Relaxed structures from a DFT study of these cases:
- Br in place of one Mo atom in the top plane of the Mo(111) surface
- Br in place of one Mo atom 0.7 Å below the Mo(111) surface
- Br in place of one Mo atom 2.5 Å below the Mo(111) surface
- Br in place of one Mo atom 5.2 Å below the Mo(111) surface

They can include metastable forms, forms that only their symmetry keeps from distorting, and reference structures, such as a clean host or a free molecule. Many lattices were held, and may come from another functional. Learned potentials proposed many of the starting structures, and made any amorphous part.

A slab (1 Br and 35 Mo atoms), relaxed in rev-vdW-DF2 with the first 9 atoms held:
36
Lattice="7.7127 0 0 -3.8564 6.6794 0 0 0 23.5" pbc="T T F"
Mo 2.571 0 5.5
Mo -1.286 2.227 5.5
Mo 2.571 4.453 5.5
Mo 5.142 0 6.409
Mo 1.286 2.227 6.409
Mo -2.571 4.453 6.409
Mo 0 0 7.318
Mo 3.856 2.227 7.318
Mo 0 4.453 7.318
Mo 2.573 0.003 8.081
Mo 6.42 2.226 8.08
Mo 2.573 4.45 8.081
Mo 5.14 0.003 9.058
Mo 1.289 2.227 9.055
Mo 5.14 4.45 9.058
Mo -0.001 0.002 9.956
Mo 3.854 2.226 9.99
Mo 0 4.451 9.957
Mo -1.281 2.226 10.882
Mo 2.572 4.462 10.89
Mo -1.284 6.67 10.89
Mo 5.14 0.002 11.812
Mo 1.282 2.226 11.808
Mo 5.14 4.451 11.811
Mo 0.001 4.455 12.715
Mo -3.854 6.678 12.714
Mo 3.854 2.227 12.781
Mo 2.585 0.002 13.61
Mo -1.282 2.227 13.589
Mo 2.584 4.451 13.61
Mo 1.301 2.226 14.385
Mo 5.11 4.498 14.456
Mo 1.257 6.636 14.455
Mo 0.052 4.459 15.159
Mo -3.803 6.673 15.159
Br 5.416 2.246 16.132

A slab (1 Br and 35 Mo atoms), relaxed in rev-vdW-DF2 with the first 9 atoms held:
36
Lattice="7.7127 0 0 -3.8564 6.6794 0 0 0 23.5" pbc="T T F"
Mo 2.571 0 5.5
Mo -1.286 2.227 5.5
Mo 2.571 4.453 5.5
Mo 5.142 0 6.409
Mo 1.286 2.227 6.409
Mo -2.571 4.453 6.409
Mo 0 0 7.318
Mo 3.856 2.227 7.318
Mo 0 4.453 7.318
Mo 2.573 0.002 8.077
Mo -1.286 2.226 8.078
Mo 2.573 4.451 8.077
Mo 5.142 0.004 9.062
Mo 1.287 2.226 9.066
Mo 5.142 4.449 9.062
Mo 3.865 2.226 9.993
Mo -0.002 4.459 9.957
Mo 3.855 6.673 9.957
Mo -1.282 2.226 10.899
Mo 2.574 4.454 10.893
Mo -1.282 6.678 10.893
Mo 1.297 2.226 11.762
Mo -2.572 4.459 11.815
Mo 1.285 6.673 11.814
Mo 0.005 0.01 12.72
Mo 0.005 4.443 12.72
Mo 3.847 2.226 12.846
Mo 2.576 0.015 13.601
Mo 6.418 2.226 13.562
Mo 2.577 4.438 13.601
Mo 1.281 2.226 14.407
Mo -2.557 4.497 14.399
Mo 1.299 6.636 14.398
Mo 7.691 0.026 15.182
Mo -0.022 4.428 15.182
Br 0.487 2.227 16.917

A slab (1 Br and 35 Mo atoms), relaxed in rev-vdW-DF2 with the first 9 atoms held:
36
Lattice="7.7127 0 0 -3.8564 6.6794 0 0 0 23.5" pbc="T T F"
Mo 2.571 0 5.5
Mo -1.286 2.227 5.5
Mo 2.571 4.453 5.5
Mo 5.142 0 6.409
Mo 1.286 2.227 6.409
Mo -2.571 4.453 6.409
Mo 0 0 7.318
Mo 3.856 2.227 7.318
Mo 0 4.453 7.318
Mo 2.575 0 8.077
Mo 6.425 2.223 8.077
Mo 2.569 4.457 8.077
Mo 5.142 0 9.085
Mo 1.286 2.227 9.055
Mo -2.571 4.453 9.055
Mo 0.021 0 9.953
Mo 3.847 2.244 9.953
Mo -0.01 4.436 9.953
Mo 2.58 0 10.885
Mo 6.423 2.219 10.885
Mo 2.567 4.461 10.885
Mo 5.142 0 11.789
Mo 1.286 2.226 11.815
Mo -2.571 4.453 11.815
Mo 7.68 0 12.678
Mo 3.873 2.198 12.678
Mo 0.017 4.481 12.678
Mo 2.538 0 13.672
Mo -1.268 2.256 13.672
Mo 2.589 4.423 13.672
Mo 1.286 2.227 14.454
Mo -2.57 4.453 14.454
Mo 7.544 0 15.065
Mo 3.941 2.079 15.065
Mo 0.085 4.6 15.065
Br 5.143 0 16.4

A slab (1 Br and 35 Mo atoms), relaxed in rev-vdW-DF2 with the first 9 atoms held:
36
Lattice="7.7127 0 0 -3.8564 6.6794 0 0 0 23.5" pbc="T T F"
Mo 2.571 0 5.5
Mo -1.286 2.227 5.5
Mo 2.571 4.453 5.5
Mo 5.142 0 6.409
Mo 1.286 2.227 6.409
Mo -2.571 4.453 6.409
Mo 0 0 7.318
Mo 3.856 2.227 7.318
Mo 0 4.453 7.318
Mo 2.568 0.007 8.074
Mo 6.424 2.219 8.074
Mo 2.579 4.453 8.073
Mo 5.142 0 9.068
Mo 1.286 2.226 9.068
Mo 5.14 4.453 9.068
Mo 0 4.453 9.884
Mo 0.001 -0.001 9.969
Mo 3.857 2.227 9.969
Mo 2.55 0.038 10.881
Mo 6.406 2.188 10.88
Mo 2.613 4.453 10.881
Mo 1.282 2.236 11.811
Mo -2.561 4.453 11.811
Mo 1.282 6.671 11.81
Br -0.007 4.45 12.648
Mo 0.002 0.001 12.738
Mo 3.858 2.227 12.738
Mo 2.532 0.069 13.739
Mo 6.389 2.158 13.739
Mo 2.65 4.453 13.74
Mo 5.159 0.026 14.481
Mo 1.304 2.2 14.481
Mo 5.107 4.454 14.483
Mo 0.002 4.453 15.101
Mo 0.001 0.001 15.219
Mo 3.858 2.226 15.219

A slab (1 Br and 35 Mo atoms), relaxed in rev-vdW-DF2 with the first 9 atoms held:
36
Lattice="7.7127 0 0 -3.8564 6.6794 0 0 0 23.5" pbc="T T F"
Mo 2.571 0 5.5
Mo -1.286 2.227 5.5
Mo 2.571 4.453 5.5
Mo 5.142 0 6.409
Mo 1.286 2.227 6.409
Mo -2.571 4.453 6.409
Mo 0 0 7.318
Mo 3.856 2.227 7.318
Mo 0 4.453 7.318
Mo -1.234 2.225 8.055
Mo 2.544 4.497 8.055
Mo -1.31 6.637 8.058
Mo 5.136 0.009 9.035
Mo 1.296 2.227 9.035
Mo 5.136 4.442 9.034
Br 3.864 2.241 9.911
Mo 0 0 9.984
Mo 0 4.452 9.985
Mo -1.27 2.227 10.898
Mo 2.563 4.467 10.898
Mo -1.295 6.663 10.898
Mo 1.231 2.224 11.869
Mo -2.542 4.503 11.872
Mo 1.311 6.631 11.869
Mo 3.856 2.226 12.739
Mo 7.711 0 12.752
Mo 0.001 4.452 12.752
Mo 2.579 0.014 13.713
Mo 6.411 2.226 13.712
Mo 2.578 4.439 13.712
Mo 1.272 2.226 14.468
Mo -2.565 4.464 14.469
Mo 1.291 6.668 14.468
Mo 7.711 0 15.208
Mo 3.856 2.226 15.18
Mo 0 4.452 15.208
